Relaxed point defects in Sr2AuGe2 (C2/m)

Each is one defect in a periodic cell, named by the atoms that it adds and removes. Nearby atoms may have rearranged, and its site needn't be the most stable one. Unless it was free, the lattice is the bulk crystal's, which may come from another functional.

One interstitial Ni atom (Au14Ge28NiSr28), relaxed in r2SCAN with the lattice free:
71
Lattice="11.5466 0 0.0045 -16.8362 0 10.0865 50.9922 -16.0251 -20.1661" pbc="T T T"
Sr 44.224 -13.709 -16.164
Ge 47.626 -13.74 -16.233
Sr 40.915 -13.752 -14.091
Ge 49.088 -13.749 -14.077
Ge 43.256 -11.43 -14.076
Sr 46.709 -11.443 -14.122
Au 35.912 -13.702 -11.958
Au 41.563 -11.421 -11.943
Sr 44.048 -13.381 -11.605
Sr 38.288 -11.45 -11.627
Ge 40.848 -13.764 -10.874
Ge 35.102 -11.415 -10.886
Ge 29.279 -9.148 -10.896
Ge 38.989 -13.746 -9.289
Ge 27.452 -9.164 -9.291
Ge 33.269 -11.404 -9.24
Sr 35.772 -13.732 -8.598
Sr 30.005 -11.438 -8.556
Sr 24.243 -9.16 -8.544
Sr 30.016 -6.885 -8.542
Au 32.428 -13.736 -8.279
Au 26.661 -11.455 -8.25
Au 32.452 -9.149 -8.224
Au 26.679 -6.896 -8.226
Ge 24.992 -11.455 -6.145
Sr 33.163 -11.456 -6.063
Sr 27.377 -9.17 -6.073
Ge 30.785 -9.166 -6.135
Sr 21.604 -6.875 -6.076
Ge 25.012 -6.879 -6.137
Ge 20.682 -9.16 -3.971
Sr 24.071 -9.154 -4.038
Ge 14.908 -6.885 -3.973
Sr 18.297 -6.892 -4.04
Sr 12.553 -4.602 -4.042
Ge 20.646 -4.615 -3.991
Au 19.023 -9.156 -1.862
Au 13.249 -6.89 -1.864
Au 18.953 -4.624 -1.859
Au 13.303 -2.344 -1.874
Sr 15.67 -9.152 -1.548
Sr 21.443 -6.893 -1.546
Sr 15.679 -4.596 -1.543
Sr 9.892 -2.664 -1.525
Ge 18.216 -6.897 -0.807
Ge 12.493 -4.63 -0.801
Ge 6.692 -2.282 -0.795
Ge 10.502 -0.01 0.586
Ge 16.389 -6.882 0.798
Ge 10.66 -4.642 0.844
Ge 4.833 -2.299 0.79
Sr 7.396 -4.608 1.529
Sr 1.616 -2.314 1.481
Sr 7.394 -0.01 1.557
Au 4.052 -4.591 1.834
Au 9.819 -2.309 1.805
Au 4.088 -0.01 1.848
Ge 2.382 -4.591 3.939
Ge -3.366 -2.305 3.933
Sr -1.006 -0.01 3.921
Sr -0.993 -4.589 4.017
Sr 4.779 -2.336 4.007
Ge 2.464 -0.01 4.004
Sr -4.235 -0.01 6.042
Ge -1.904 -2.297 6.09
Sr 1.47 -2.294 6.08
Ge -7.667 -0.01 6.175
Ni -6.554 -0.01 8.234
Au -9.265 -0.01 8.323
Sr -12.684 -0.01 8.532
Ge -4.371 -0.01 9.184
